Relaxed structures: P63/mmc C(0001) on I222 Ag2BaSnSe4(010)

12 cells of C(0001) on 1 of Ag2BaSnSe4(010), with [1-210] along [100]; the film is strained by −1.9% and −3.1% in the plane and −0.3% along its normal. The learned potential PET-MAD placed the film on the substrate, for up to three pairs of terminations. DFT then relaxed up to 6 Å on each side of the interface, with the rest of the substrate held and the rest of the film rigid, and the same atoms of each slab alone.

The slab of I222 Ag2BaSnSe4(010) alone (12 Ag, 6 Ba, 24 Se and 6 Sn atoms), relaxed in r2SCAN+rVV10:
48
Lattice="7.139 0 0 0 8.3494 0 0 0 35.84" pbc="T T F"
Se 5.75 1.61 7.03
Se 1.395 6.733 7.036
Sn 0.005 0.002 8.395
Ag 3.738 1.453 8.57
Ag 3.413 6.893 8.568
Ba 0.001 4.172 8.681
Se 1.546 1.433 9.892
Se 5.599 6.924 9.897
Se 5.044 2.707 10.852
Se 2.097 5.639 10.852
Ba 3.57 0 12.307
Ag 0 2.683 12.307
Sn 3.57 4.175 12.307
Ag 0 5.667 12.307
Se 2.105 2.722 13.786
Se 5.034 5.627 13.786
Se 5.674 1.453 14.568
Se 1.465 6.897 14.568
Sn 0 0 16.047
Ag 3.57 1.492 16.047
Ba 0 4.175 16.047
Ag 3.57 6.858 16.047
Se 1.465 1.453 17.525
Se 5.674 6.897 17.525
Se 5.034 2.722 18.307
Se 2.105 5.627 18.307
Ba 3.57 0 19.786
Ag 0 2.683 19.786
Sn 3.57 4.175 19.786
Ag 0 5.667 19.786
Se 2.105 2.722 21.264
Se 5.034 5.627 21.264
Se 5.674 1.453 22.047
Se 1.465 6.897 22.047
Sn 0 0 23.508
Ba 7.138 4.175 23.544
Ag 3.534 6.843 23.549
Ag 3.606 1.504 23.551
Se 1.481 1.451 24.969
Se 5.657 6.899 24.97
Se 5.126 2.756 25.97
Se 2.011 5.592 25.97
Ba 3.568 0 27.157
Ag 0.188 2.736 27.262
Ag 6.951 5.612 27.266
Sn 3.569 4.174 27.467
Se 2.182 2.561 28.824
Se 4.955 5.788 28.824

The strained slab of P63/mmc C(0001) alone (96 C atoms), relaxed in r2SCAN+rVV10:
96
Lattice="7.139 0 0 0 8.3494 0 0 0 24" pbc="T T F"
C 2.191 1.232 7.035
C 4.569 1.235 7.035
C 6.948 1.238 7.035
C 1.002 1.935 7.036
C 3.379 1.937 7.035
C 5.757 1.939 7.035
C 0.998 3.321 7.035
C 3.38 3.323 7.036
C 5.76 3.325 7.035
C 2.188 4.021 7.035
C 4.569 4.025 7.035
C 6.95 4.027 7.035
C 2.19 5.407 7.035
C 4.569 5.411 7.035
C 6.948 5.413 7.035
C 1.002 6.111 7.036
C 3.378 6.112 7.035
C 5.758 6.114 7.036
C 0.997 7.497 7.036
C 3.38 7.497 7.036
C 5.761 7.499 7.036
C 2.188 8.196 7.035
C 4.57 8.199 7.035
C 6.949 8.202 7.035
C 1.004 0.496 10.386
C 3.384 0.497 10.386
C 5.763 0.497 10.385
C 1.005 1.882 10.385
C 3.384 1.884 10.385
C 5.764 1.884 10.386
C 2.194 2.584 10.385
C 4.574 2.585 10.385
C 6.954 2.584 10.385
C 2.194 3.97 10.386
C 4.573 3.971 10.386
C 6.954 3.97 10.386
C 1.005 4.671 10.386
C 3.384 4.672 10.386
C 5.764 4.671 10.386
C 1.004 6.058 10.386
C 3.384 6.059 10.386
C 5.764 6.058 10.386
C 2.194 6.759 10.386
C 4.575 6.759 10.386
C 6.954 6.759 10.386
C 2.195 8.145 10.386
C 4.574 8.145 10.386
C 6.953 8.146 10.386
C 2.2 1.228 13.743
C 4.58 1.228 13.743
C 6.96 1.228 13.743
C 1.011 1.927 13.743
C 3.39 1.927 13.743
C 5.77 1.927 13.743
C 1.01 3.315 13.743
C 3.39 3.315 13.743
C 5.77 3.315 13.743
C 2.2 4.014 13.743
C 4.58 4.014 13.743
C 6.96 4.014 13.743
C 2.2 5.403 13.743
C 4.58 5.403 13.743
C 6.96 5.403 13.743
C 1.011 6.102 13.743
C 3.39 6.102 13.743
C 5.77 6.102 13.743
C 1.01 7.49 13.743
C 3.39 7.49 13.743
C 5.77 7.49 13.743
C 2.2 8.189 13.743
C 4.58 8.189 13.743
C 6.96 8.189 13.743
C 0.986 0.537 17.274
C 3.366 0.537 17.274
C 5.746 0.537 17.274
C 0.986 1.925 17.276
C 3.366 1.925 17.276
C 5.746 1.925 17.276
C 2.176 2.624 17.274
C 4.556 2.624 17.274
C 6.935 2.624 17.274
C 2.176 4.012 17.276
C 4.556 4.012 17.276
C 6.935 4.012 17.276
C 0.986 4.712 17.274
C 3.366 4.712 17.274
C 5.746 4.712 17.274
C 0.986 6.099 17.276
C 3.366 6.099 17.276
C 5.746 6.099 17.276
C 2.176 6.799 17.274
C 4.556 6.799 17.274
C 6.935 6.799 17.274
C 2.176 8.187 17.276
C 4.556 8.187 17.276
C 6.935 8.187 17.276
